Relaxed structures from a DFT study of an adatom of K on free-standing monolayer InSe

They can include metastable forms and reference structures, such as a clean host or a free molecule. Learned potentials proposed many of the starting structures, and made any amorphous part.

A slab (In72KSe72, charge +1), relaxed in HSE06:
145
Lattice="24.2335 0 0 -12.1167 20.9868 0 0 0 21" pbc="T T F"
Se 0 2.368 6.615
Se -10.067 19.803 6.615
Se 10.067 19.804 6.614
Se 4.048 2.337 6.659
Se 8.081 2.332 6.677
Se 12.118 2.331 6.678
Se 16.153 2.332 6.68
Se 20.185 2.337 6.663
Se -2.023 5.842 6.673
Se 2.022 5.842 6.671
Se 6.06 5.832 6.677
Se 10.098 5.83 6.675
Se 14.137 5.83 6.676
Se 18.174 5.832 6.68
Se -4.039 9.329 6.681
Se 0 9.332 6.678
Se 4.039 9.33 6.679
Se 8.077 9.328 6.677
Se 12.117 9.327 6.675
Se 16.157 9.327 6.679
Se -6.056 12.823 6.68
Se -2.019 12.825 6.68
Se 2.019 12.826 6.679
Se 6.057 12.824 6.678
Se 10.096 12.823 6.677
Se 14.138 12.822 6.678
Se -8.068 16.314 6.671
Se -4.034 16.321 6.678
Se 0 16.323 6.68
Se 4.035 16.321 6.677
Se 8.069 16.315 6.67
Se 12.117 16.312 6.66
Se -6.045 19.817 6.67
Se -2.016 19.82 6.68
Se 2.018 19.82 6.68
Se 6.047 19.818 6.672
In 0 0 7.758
In 4.049 0.001 7.888
In 8.088 0.002 7.929
In 12.117 0.002 7.933
In 16.147 0.002 7.932
In 20.187 0 7.892
In -2.024 3.505 7.892
In 2.025 3.505 7.89
In 6.069 3.503 7.924
In 10.102 3.501 7.929
In 14.132 3.501 7.931
In 18.165 3.503 7.928
In 0 7.005 7.925
In 4.046 7.003 7.929
In 8.083 6.998 7.929
In 12.117 6.996 7.928
In 16.151 6.997 7.931
In 20.188 7.002 7.933
In -6.06 10.492 7.934
In -2.02 10.496 7.934
In 2.02 10.497 7.932
In 6.06 10.493 7.931
In 10.098 10.488 7.929
In 14.136 10.488 7.93
In -8.075 13.982 7.93
In -4.037 13.989 7.933
In 0 13.991 7.933
In 4.037 13.989 7.932
In 8.075 13.982 7.929
In 12.117 13.979 7.924
In -10.093 17.48 7.889
In -6.05 17.485 7.924
In -2.016 17.488 7.933
In 2.017 17.488 7.932
In 6.051 17.484 7.924
In 10.094 17.481 7.89
In 0 0 10.535
In 4.08 0.023 10.688
In 8.089 0.003 10.728
In 12.117 0.001 10.732
In 16.146 0.003 10.73
In 20.157 0.023 10.692
In 2.059 3.52 10.689
In 6.082 3.511 10.724
In 10.104 3.501 10.728
In 14.131 3.501 10.73
In 18.153 3.511 10.728
In 22.175 3.52 10.692
In 0 7.002 10.722
In 4.047 7.003 10.728
In 8.084 6.999 10.728
In 12.117 6.996 10.727
In 16.15 6.999 10.73
In 20.187 7.003 10.731
In -6.059 10.492 10.733
In -2.02 10.495 10.732
In 2.019 10.495 10.73
In 6.059 10.493 10.73
In 10.097 10.486 10.728
In 14.136 10.486 10.729
In -4.037 13.99 10.732
In 0 13.991 10.731
In 4.037 13.99 10.73
In 8.075 13.981 10.728
In 12.117 13.965 10.724
In 16.159 13.981 10.729
In 10.098 17.445 10.689
In 14.136 17.442 10.688
In -6.053 17.486 10.721
In -2.018 17.488 10.731
In 2.018 17.488 10.731
In 6.053 17.486 10.721
Se 0.002 2.295 11.891
Se -10.126 19.838 11.886
Se 10.131 19.839 11.892
Se 4.041 2.332 11.971
Se 8.081 2.332 11.985
Se 12.117 2.332 11.987
Se 16.153 2.332 11.988
Se 20.194 2.332 11.974
Se -2.017 5.82 11.978
Se 2.018 5.82 11.976
Se 6.061 5.832 11.985
Se 10.098 5.83 11.984
Se 14.135 5.83 11.985
Se 18.174 5.832 11.988
Se -4.038 9.327 11.989
Se 0 9.323 11.985
Se 4.038 9.327 11.986
Se 8.078 9.328 11.985
Se 12.117 9.326 11.984
Se 16.156 9.328 11.987
Se -6.058 12.826 11.988
Se -2.019 12.825 11.988
Se 2.02 12.825 11.987
Se 6.059 12.827 11.986
Se 10.096 12.823 11.985
Se 14.137 12.823 11.985
Se -8.085 16.33 11.975
Se -4.043 16.326 11.985
Se 0 16.323 11.987
Se 4.044 16.325 11.984
Se 8.086 16.33 11.974
Se 12.117 16.322 11.971
Se -6.067 19.824 11.975
Se -2.02 19.82 11.987
Se 2.021 19.82 11.988
Se 6.069 19.824 11.977
K -12.091 20.981 14.386

A slab (In72KSe72, net moment 1 μB), relaxed in HSE06:
145
Lattice="24.2335 0 0 -12.1167 20.9868 0 0 0 21" pbc="T T F"
Se 4.05 2.34 6.692
Se 8.088 2.334 6.721
Se 12.122 2.333 6.739
Se 16.151 2.333 6.748
Se 20.178 2.34 6.718
Se -0.005 2.372 6.659
Se -2.028 5.847 6.726
Se 2.021 5.85 6.713
Se 6.065 5.839 6.724
Se 10.104 5.835 6.739
Se -4.043 9.332 6.748
Se -0.002 9.337 6.734
Se 4.041 9.337 6.734
Se 8.081 9.333 6.743
Se -6.057 12.82 6.747
Se -2.019 12.825 6.741
Se 2.02 12.828 6.74
Se 6.057 12.825 6.746
Se -8.067 16.306 6.725
Se -4.031 16.316 6.732
Se 0.003 16.321 6.739
Se 4.034 16.32 6.743
Se 8.063 16.31 6.734
Se 12.114 16.304 6.719
Se -10.066 19.797 6.656
Se -6.04 19.813 6.709
Se -2.01 19.818 6.73
Se 2.019 19.819 6.743
Se 6.04 19.815 6.733
Se 10.058 19.798 6.666
Se 14.137 5.833 6.752
Se 18.169 5.835 6.75
Se 12.119 9.329 6.754
Se 16.155 9.328 6.757
Se 10.096 12.822 6.752
Se 14.137 12.818 6.753
In -0.001 -0.001 7.792
In 4.051 0.002 7.921
In 20.182 0.002 7.946
In 2.027 3.508 7.926
In 22.206 3.507 7.943
In 10.092 17.478 7.948
In 14.14 17.477 7.94
In 8.088 0.002 7.971
In 12.117 0.002 7.992
In 16.146 0.002 7.997
In 6.069 3.504 7.961
In 10.103 3.502 7.985
In 14.132 3.502 8.002
In 18.165 3.504 7.995
In -4.045 7.004 7.997
In 0 7.006 7.974
In 4.045 7.004 7.975
In 8.084 6.999 7.988
In 12.118 6.997 8.004
In 16.151 6.999 8.01
In -6.059 10.493 8.008
In -2.02 10.497 7.995
In 2.02 10.497 7.989
In 6.06 10.493 7.996
In 10.098 10.489 8.005
In 14.136 10.489 8.012
In -8.074 13.982 7.998
In -4.036 13.989 7.994
In 0 13.991 7.994
In 4.036 13.989 7.998
In 8.074 13.983 8.001
In 12.117 13.981 7.999
In -6.05 17.484 7.971
In -2.016 17.488 7.986
In 2.016 17.488 7.997
In 6.05 17.484 7.99
In 0.001 0.002 10.572
In 4.08 0.025 10.725
In 20.151 0.026 10.75
In 2.06 3.52 10.729
In 22.174 3.52 10.747
In 14.135 17.442 10.744
In 8.089 0.003 10.773
In 12.116 0.002 10.793
In 16.144 0.003 10.8
In 6.083 3.512 10.765
In 10.104 3.502 10.787
In 14.129 3.502 10.803
In 18.153 3.511 10.799
In -4.045 7.004 10.8
In 0.001 7.001 10.775
In 4.046 7.003 10.778
In 8.084 7 10.789
In 12.117 6.996 10.806
In 16.15 7 10.812
In -6.059 10.493 10.81
In -2.019 10.496 10.797
In 2.02 10.495 10.791
In 6.059 10.493 10.798
In 10.097 10.487 10.807
In 14.137 10.487 10.813
In -8.074 13.981 10.8
In -4.037 13.991 10.796
In 0 13.991 10.796
In 4.037 13.99 10.8
In 8.074 13.98 10.803
In 12.117 13.969 10.803
In 10.098 17.439 10.751
In -6.053 17.487 10.771
In -2.018 17.489 10.788
In 2.017 17.488 10.798
In 6.052 17.486 10.791
Se 0.005 2.296 11.936
Se -10.123 19.844 11.929
Se 10.13 19.841 11.936
Se 4.044 2.334 12.01
Se 8.077 2.331 12.033
Se 20.198 2.332 12.038
Se -2.012 5.82 12.036
Se 2.02 5.817 12.023
Se 6.058 5.828 12.035
Se 0.002 9.32 12.044
Se 4.036 9.323 12.046
Se -8.082 16.335 12.034
Se -4.044 16.33 12.042
Se 8.085 16.331 12.044
Se 12.119 16.329 12.041
Se -6.068 19.828 12.019
Se -2.025 19.822 12.042
Se 6.067 19.825 12.043
Se 12.112 2.331 12.052
Se 16.152 2.332 12.058
Se 10.094 5.827 12.051
Se 14.133 5.829 12.064
Se 18.177 5.832 12.061
Se -4.034 9.328 12.06
Se 8.074 9.324 12.055
Se 12.115 9.326 12.066
Se 16.158 9.329 12.069
Se -6.055 12.83 12.059
Se -2.019 12.826 12.052
Se 2.018 12.823 12.052
Se 6.055 12.824 12.058
Se 10.095 12.824 12.062
Se 14.14 12.827 12.063
Se -0.004 16.324 12.05
Se 4.041 16.325 12.053
Se 2.016 19.82 12.055
K 12.116 20.972 14.344

A slab (In72KSe72, charge -1), relaxed in r2SCAN+rVV10:
145
Lattice="24.0428 0 0 -12.0214 20.8217 0 0 0 21" pbc="T T F"
Se 9.9 12.678 6.545
Se 14.134 12.682 6.617
Se -0.001 2.321 6.748
Se 10.006 5.774 6.75
Se 14.024 5.774 6.738
Se 18.053 5.767 6.746
Se 8.001 9.239 6.747
Se 16.071 9.22 6.733
Se 12.025 9.258 6.728
Se 3.999 2.307 6.778
Se 7.996 2.297 6.79
Se 12.006 2.303 6.768
Se 16.023 2.305 6.768
Se 20.05 2.303 6.755
Se -1.991 5.774 6.784
Se 2.008 5.781 6.785
Se 6.008 5.777 6.775
Se -3.981 9.248 6.773
Se 0.011 9.259 6.784
Se 4.004 9.257 6.769
Se -5.999 12.726 6.802
Se -1.997 12.73 6.796
Se 2.006 12.737 6.796
Se 5.995 12.743 6.774
Se -4.043 16.195 6.826
Se -0.018 16.197 6.805
Se 4.009 16.205 6.801
Se -10.018 19.615 6.82
Se -6.027 19.637 6.8
Se -2.025 19.656 6.796
Se 1.985 19.662 6.787
Se 5.988 19.654 6.766
Se 12.006 16.097 6.886
Se -8.091 16.19 6.887
Se 8.076 16.242 6.911
Se 10.015 19.549 6.924
In 0.016 0.001 8.019
In -1.994 3.452 8.048
In 10.004 3.473 8.04
In 14.013 3.473 8.027
In 18.041 3.46 8.024
In -4.004 6.935 8.04
In 4.015 6.948 8.048
In 8.016 6.949 8.038
In 16.037 6.925 8.011
In 12.018 6.954 8.002
In -6.003 10.402 8.038
In 6.021 10.421 8.029
In 14.055 10.437 7.966
In 10.014 10.474 7.967
In 11.992 13.606 8
In 8.064 13.846 8.02
In 3.999 20.815 8.049
In 7.996 20.807 8.031
In 1.997 3.458 8.05
In 5.994 3.468 8.055
In 0.008 6.944 8.053
In -1.995 10.414 8.061
In 2.015 10.418 8.058
In 15.987 13.843 8.083
In -4.012 13.872 8.083
In 0.001 13.882 8.076
In 4.017 13.888 8.073
In -6.073 17.33 8.106
In -2.032 17.346 8.081
In 1.996 17.35 8.068
In 6.014 17.359 8.087
In -8.034 20.807 8.064
In -4.039 20.803 8.07
In -0.021 20.819 8.057
In 10.13 17.235 8.298
In 13.933 17.321 8.267
In 0.05 0.01 10.78
In 3.989 0.009 10.845
In 11.992 0.004 10.841
In 15.999 0.009 10.835
In 19.923 0.101 10.797
In -2 3.463 10.838
In 2.015 3.479 10.842
In 6.014 3.5 10.839
In 10.004 3.484 10.825
In 14.002 3.486 10.811
In 18.01 3.503 10.808
In -4 6.934 10.825
In 16.032 6.934 10.793
In 0.016 6.952 10.836
In 4.031 6.965 10.832
In 8.046 7.002 10.821
In 12.013 6.964 10.783
In -5.992 10.382 10.824
In -1.986 10.414 10.846
In 2.032 10.424 10.843
In 6.05 10.44 10.813
In 14.059 10.411 10.753
In 10.093 10.58 10.758
In 8.117 13.907 10.814
In 12.334 14.099 10.764
In 16.043 13.806 10.886
In -3.996 13.874 10.865
In 0.019 13.883 10.859
In 4.05 13.899 10.856
In -6.115 17.33 10.889
In -2.044 17.345 10.865
In 1.984 17.353 10.853
In 5.993 17.38 10.864
In -4.042 20.808 10.855
In 13.641 16.724 11.023
In 10.116 17.328 11.13
Se 12.029 9.281 12.019
Se 10.207 12.886 12.027
Se -10.011 19.59 11.983
Se 9.935 19.841 12.036
Se 0.01 2.316 12.123
Se 4.017 2.342 12.122
Se 8.008 2.32 12.108
Se 12.008 2.326 12.101
Se 16.01 2.337 12.086
Se 20.001 2.379 12.12
Se -1.989 5.784 12.101
Se 2.024 5.8 12.107
Se 6.043 5.825 12.102
Se 10.028 5.801 12.089
Se 14.013 5.799 12.071
Se 18.027 5.795 12.098
Se -3.981 9.234 12.109
Se 16.044 9.218 12.072
Se 0.026 9.261 12.117
Se 4.046 9.276 12.106
Se 8.092 9.334 12.052
Se -5.956 12.667 12.134
Se -1.976 12.72 12.134
Se 2.037 12.733 12.124
Se 6.078 12.747 12.089
Se -4.047 16.192 12.134
Se -0.02 16.199 12.131
Se 3.985 16.212 12.136
Se -6.04 19.666 12.143
Se -2.023 19.67 12.129
Se 1.978 19.677 12.118
Se 5.978 19.705 12.137
Se 14.094 12.596 12.158
Se -8.051 16.109 12.182
Se 7.944 16.192 12.152
Se 11.824 16.735 12.968
K 12.053 19.579 14.455

A slab (In72KSe72, charge -1), relaxed in r2SCAN+rVV10:
145
Lattice="24.0428 0 0 -12.0214 20.8217 0 0 0 21" pbc="T T F"
Se 9.75 19.517 6.551
Se 7.974 16.116 7.015
Se 5.922 19.671 7.02
Se 16.002 2.331 7.117
Se 20.06 2.365 7.113
Se 18.026 5.793 7.145
Se 5.981 12.674 7.131
Se 10.019 12.694 7.114
Se 14.03 12.715 7.141
Se 3.941 16.156 7.07
Se 12.077 16.194 7.105
Se 1.947 19.665 7.132
Se -0.003 2.263 7.21
Se 7.972 2.31 7.244
Se 11.988 2.314 7.187
Se 5.986 5.749 7.244
Se -1.993 5.772 7.219
Se 9.994 5.771 7.2
Se 14.008 5.786 7.163
Se -0.006 9.23 7.204
Se 3.988 9.213 7.204
Se 7.998 9.225 7.186
Se 12.014 9.239 7.161
Se -4.006 9.252 7.167
Se 16.025 9.252 7.16
Se -6.008 12.722 7.165
Se -2.017 12.714 7.181
Se 1.978 12.695 7.165
Se -8.012 16.204 7.211
Se -4.026 16.199 7.201
Se -0.036 16.186 7.165
Se -10.036 19.681 7.186
Se -2.045 19.669 7.203
Se 3.955 2.286 7.348
Se 1.989 5.731 7.263
Se -6.055 19.679 7.26
In 9.991 17.464 8.134
In 8.094 20.745 8.139
In 5.991 17.34 8.236
In 8.001 13.864 8.35
In 16.005 -0.001 8.353
In 14.014 3.468 8.429
In 18.038 3.456 8.385
In 12.007 6.933 8.448
In 16.027 6.935 8.428
In 20.035 6.932 8.442
In -6.01 10.409 8.435
In 5.989 10.386 8.449
In 10.01 10.404 8.426
In 14.019 10.414 8.426
In -0.013 13.873 8.441
In 3.994 13.869 8.393
In 12.013 13.897 8.378
In 16.024 13.882 8.437
In 1.988 17.346 8.393
In 11.683 20.594 8.423
In -1.955 3.424 8.477
In 9.987 3.46 8.485
In 0.006 6.917 8.506
In 3.972 6.903 8.511
In 7.99 6.92 8.484
In -2.009 10.398 8.458
In 1.993 10.39 8.466
In -4.019 13.881 8.456
In -10.027 17.415 8.463
In -6.025 17.366 8.5
In -2.024 17.352 8.466
In -4.052 20.81 8.51
In -0.03 20.816 8.45
In 1.901 3.385 8.607
In 5.969 3.447 8.557
In -8.13 20.776 8.6
In 20.238 0.009 10.933
In 10.129 17.529 10.927
In 6.011 17.352 11.012
In 16.022 0.039 11.134
In 0.645 0.377 11.113
In 8.045 13.86 11.131
In 14.025 3.472 11.214
In 18.046 3.462 11.165
In 12.016 6.938 11.233
In 16.032 6.935 11.213
In -4.008 6.954 11.222
In -6.007 10.413 11.219
In -2.005 10.411 11.243
In 6.015 10.424 11.233
In 10.019 10.412 11.212
In 14.021 10.419 11.21
In -8.003 13.874 11.218
In -4.007 13.88 11.242
In 0.007 13.885 11.225
In 4.021 13.893 11.179
In 12.021 13.9 11.159
In 2.02 17.358 11.18
In 0.013 20.819 11.234
In -1.933 3.472 11.276
In 5.99 3.459 11.338
In 10.006 3.464 11.269
In 0.008 6.943 11.294
In 3.998 6.949 11.295
In 8.002 6.935 11.269
In 2.007 10.416 11.251
In -9.979 17.414 11.262
In -6.003 17.356 11.288
In -1.997 17.352 11.251
In -4.002 20.811 11.295
In 1.931 3.456 11.397
In -8.059 20.768 11.39
Se 8.089 16.275 12.243
Se 6.115 19.689 12.245
Se 10.231 19.79 12.25
Se 20.03 2.232 12.374
Se 4.069 16.231 12.419
Se 11.952 16.235 12.365
Se 12.04 2.311 12.512
Se 16.044 2.31 12.466
Se -2.04 5.818 12.526
Se 10.026 5.789 12.532
Se 14.028 5.781 12.497
Se 18.028 5.761 12.477
Se -4.019 9.264 12.512
Se -0.001 9.287 12.538
Se 4.024 9.297 12.537
Se 8.022 9.274 12.511
Se 12.02 9.26 12.495
Se 16.022 9.253 12.485
Se -6.009 12.71 12.51
Se -1.991 12.732 12.511
Se 10.023 12.743 12.461
Se 14.002 12.736 12.473
Se 2.032 12.756 12.492
Se 6.039 12.773 12.464
Se -8.004 16.148 12.519
Se -3.98 16.178 12.536
Se 0.041 16.204 12.492
Se -1.958 19.658 12.538
Se 2.058 19.665 12.467
Se 4.002 2.309 12.619
Se 8.033 2.308 12.577
Se 2.014 5.85 12.611
Se 6.015 5.804 12.577
Se -5.948 19.64 12.606
Se -0.076 2.502 12.811
Se -9.895 19.508 12.796
K 8.259 18.646 14.449

A slab (In72KSe72, charge -1, net moment 2 μB), relaxed in r2SCAN+rVV10:
145
Lattice="24.0428 0 0 -12.0214 20.8217 0 0 0 21" pbc="T T F"
Se 9.884 12.672 6.581
Se 14.084 12.7 6.731
Se -0.008 2.321 6.796
Se 3.994 2.294 6.824
Se 8 2.3 6.831
Se 12.007 2.306 6.821
Se 16.017 2.31 6.82
Se 20.031 2.307 6.807
Se -2.009 5.78 6.827
Se 1.994 5.776 6.821
Se 5.996 5.767 6.815
Se 10.006 5.776 6.801
Se 14.019 5.779 6.804
Se 18.034 5.775 6.812
Se 3.985 9.245 6.802
Se 7.984 9.225 6.775
Se 16.044 9.236 6.813
Se -4.007 9.251 6.83
Se -0.011 9.252 6.827
Se 12.025 9.258 6.785
Se -2.015 12.725 6.841
Se 1.981 12.725 6.826
Se 5.964 12.724 6.791
Se 12 16.084 6.82
Se -0.022 16.192 6.84
Se 3.985 16.195 6.818
Se 8.002 16.203 6.824
Se -10.027 19.604 6.838
Se -6.018 19.641 6.838
Se 10.002 19.613 6.838
Se -2.02 19.656 6.842
Se 1.983 19.661 6.83
Se 5.982 19.66 6.805
Se -6.018 12.727 6.861
Se -8.039 16.173 6.883
Se -4.029 16.188 6.858
In 9.995 10.452 8
In 11.945 13.655 8.034
In 8.021 13.841 8.022
In 12.014 20.816 8.031
In 12.005 0 8.106
In 16.01 -0.002 8.095
In 1.995 3.463 8.091
In 5.996 3.462 8.098
In 10.006 3.474 8.091
In 14.01 3.475 8.089
In 18.026 3.466 8.085
In 22.032 3.462 8.089
In -0.005 6.94 8.097
In 4.001 6.94 8.087
In 8.004 6.939 8.077
In 16.023 6.932 8.083
In 20.027 6.938 8.098
In 12.01 6.952 8.064
In -2.01 10.409 8.109
In 1.998 10.408 8.094
In 6.002 10.405 8.056
In 14.028 10.429 8.058
In 18.027 10.403 8.107
In 15.983 13.848 8.142
In -4.017 13.871 8.13
In -0.012 13.877 8.115
In 3.99 13.878 8.094
In -6.036 17.337 8.135
In -2.022 17.345 8.122
In 1.988 17.347 8.104
In 5.993 17.347 8.087
In 10.051 17.274 8.097
In 13.947 17.262 8.125
In -8.032 20.795 8.085
In -4.023 20.814 8.114
In 7.994 20.808 8.06
In 0.006 0.043 10.805
In 19.943 0.055 10.842
In 12.014 6.957 10.85
In 6.028 10.424 10.844
In 14.027 10.432 10.849
In 10.062 10.517 10.791
In 8.09 13.872 10.818
In 12.249 14.032 10.829
In 4.054 0.032 10.87
In 8.012 0.002 10.904
In 12.007 0.005 10.894
In 16.002 0.006 10.885
In 2.005 3.481 10.883
In 6.019 3.497 10.887
In 10.012 3.486 10.879
In 14.008 3.484 10.877
In 18.01 3.489 10.874
In 22.032 3.475 10.881
In 0.002 6.946 10.885
In 16.022 6.941 10.868
In 20.031 6.942 10.887
In 4.016 6.956 10.876
In 8.031 6.981 10.863
In -2.002 10.412 10.897
In 2.015 10.416 10.882
In 18.033 10.403 10.895
In 16.01 13.839 10.933
In -4.004 13.873 10.915
In 0.008 13.877 10.902
In 4.028 13.885 10.878
In 13.943 17.214 10.907
In -6.038 17.343 10.921
In -2.018 17.348 10.91
In 10.033 17.319 10.894
In 1.991 17.35 10.892
In 5.993 17.358 10.871
Se 10.018 5.802 12.144
Se 14.01 5.797 12.144
Se 16.02 9.242 12.143
Se 4.03 9.27 12.146
Se 8.063 9.313 12.095
Se 12.005 9.277 12.093
Se 6.063 12.741 12.11
Se 10.139 12.817 12.069
Se 7.995 16.187 12.126
Se -10.015 19.67 12.076
Se 9.976 19.718 12.063
Se -0.003 2.309 12.163
Se 4.011 2.331 12.166
Se 8.012 2.325 12.164
Se 12.011 2.323 12.16
Se 16.013 2.323 12.153
Se 20.016 2.333 12.159
Se -2.003 5.782 12.16
Se 2.012 5.792 12.157
Se 6.028 5.814 12.151
Se 18.023 5.787 12.16
Se -4.001 9.246 12.172
Se 0.012 9.255 12.163
Se -5.988 12.705 12.191
Se -1.991 12.72 12.184
Se 2.027 12.727 12.164
Se 14.063 12.658 12.247
Se -8.04 16.176 12.198
Se -4.022 16.193 12.19
Se -0.006 16.193 12.178
Se 4.002 16.198 12.161
Se -6.018 19.669 12.189
Se -2.01 19.667 12.183
Se 1.989 19.667 12.169
Se 5.99 19.671 12.164
Se 11.946 16.343 12.422
K 12 18.868 14.419

A slab (In72KSe72, charge -1), relaxed in HSE06:
145
Lattice="24.2335 0 0 -12.1167 20.9868 0 0 0 21" pbc="T T F"
Se 9.793 19.652 6.536
Se 8.035 16.239 7.039
Se 5.962 19.828 7.042
Se 16.137 2.352 7.144
Se 20.23 2.387 7.133
Se 10.104 12.801 7.141
Se 3.976 16.287 7.095
Se 12.181 16.33 7.128
Se 0.015 2.316 7.204
Se 12.093 2.337 7.212
Se -2.002 5.829 7.234
Se 10.083 5.822 7.224
Se 14.128 5.836 7.189
Se 18.178 5.845 7.166
Se -4.03 9.333 7.186
Se 0.003 9.312 7.222
Se 4.03 9.297 7.223
Se 8.07 9.305 7.211
Se 12.117 9.318 7.188
Se 16.16 9.33 7.184
Se -6.046 12.827 7.184
Se -2.024 12.821 7.201
Se 2.002 12.802 7.187
Se 6.034 12.779 7.156
Se 14.151 12.821 7.163
Se -8.064 16.334 7.227
Se -4.047 16.331 7.219
Se -0.028 16.318 7.188
Se -10.079 19.836 7.182
Se -2.047 19.828 7.222
Se 1.968 19.823 7.157
Se 8.047 2.334 7.263
Se 2.018 5.786 7.287
Se 6.044 5.802 7.263
Se -6.089 19.842 7.283
Se 3.998 2.31 7.363
In 10.068 17.604 8.117
In 8.158 20.908 8.12
In 6.041 17.479 8.236
In 16.133 0.002 8.36
In 14.134 3.5 8.433
In 18.193 3.489 8.383
In -4.03 6.994 8.438
In 16.164 6.995 8.43
In -6.049 10.498 8.434
In 10.097 10.492 8.431
In 14.139 10.503 8.428
In -8.072 13.997 8.434
In -0.005 13.987 8.442
In 4.031 13.982 8.397
In 8.068 13.973 8.357
In 12.118 14.014 8.378
In 2.008 17.487 8.398
In 11.789 20.768 8.385
In 12.094 -0.001 8.453
In -1.953 3.459 8.468
In 10.075 3.493 8.485
In 0.013 6.979 8.499
In 4.015 6.969 8.507
In 8.062 6.98 8.485
In 12.111 6.994 8.452
In -2.016 10.487 8.456
In 2.017 10.478 8.465
In 6.045 10.474 8.452
In -4.042 13.996 8.454
In -6.063 17.508 8.494
In -2.032 17.494 8.464
In -10.091 17.566 8.456
In -4.069 20.98 8.506
In 1.927 3.416 8.602
In 6.026 3.48 8.55
In -8.186 20.948 8.594
In 20.398 0.007 10.929
In 10.206 17.667 10.925
In 6.061 17.491 11.024
In 0.634 0.371 11.145
In 16.151 0.039 11.155
In 14.144 3.504 11.232
In 18.197 3.493 11.177
In -4.035 7.016 11.233
In 16.167 6.993 11.228
In -6.048 10.5 11.232
In 10.106 10.499 11.23
In 14.139 10.506 11.226
In -8.058 13.985 11.229
In 0.014 13.999 11.24
In 4.058 14.005 11.198
In 8.109 13.971 11.153
In 12.123 14.016 11.172
In 2.041 17.499 11.198
In 12.135 0.002 11.251
In -1.939 3.511 11.283
In 6.041 3.488 11.345
In 10.093 3.496 11.284
In 0.011 7.008 11.301
In 4.043 7.014 11.304
In 8.074 6.993 11.284
In 12.119 6.998 11.25
In -2.014 10.5 11.255
In 2.031 10.504 11.265
In 6.069 10.509 11.25
In -4.03 13.993 11.254
In -6.042 17.492 11.295
In -2.004 17.494 11.264
In -10.046 17.554 11.271
In -4.02 20.981 11.303
In 1.949 3.503 11.409
In -8.105 20.925 11.402
Se 8.154 16.407 12.235
Se 6.167 19.845 12.236
Se 10.284 19.931 12.247
Se 12.051 16.374 12.345
Se 20.201 2.25 12.351
Se 4.103 16.361 12.414
Se 12.142 2.334 12.508
Se 16.179 2.332 12.46
Se 10.112 5.839 12.527
Se 14.147 5.832 12.492
Se 18.18 5.811 12.469
Se -2.051 5.876 12.514
Se -4.044 9.343 12.502
Se 8.092 9.35 12.506
Se 12.123 9.338 12.491
Se 16.157 9.33 12.478
Se 0.006 9.366 12.529
Se 4.062 9.374 12.532
Se -6.048 12.815 12.501
Se -2 12.837 12.504
Se 10.11 12.849 12.456
Se 14.121 12.842 12.465
Se 2.052 12.859 12.488
Se 6.089 12.873 12.465
Se -8.055 16.275 12.507
Se -4.003 16.31 12.526
Se 0.045 16.335 12.488
Se -1.968 19.817 12.532
Se 2.075 19.824 12.467
Se 4.034 2.328 12.599
Se 8.101 2.331 12.566
Se 2.038 5.909 12.592
Se 6.069 5.851 12.566
Se -5.981 19.797 12.588
Se -0.065 2.562 12.815
Se -9.934 19.652 12.801
K 8.309 18.787 14.464
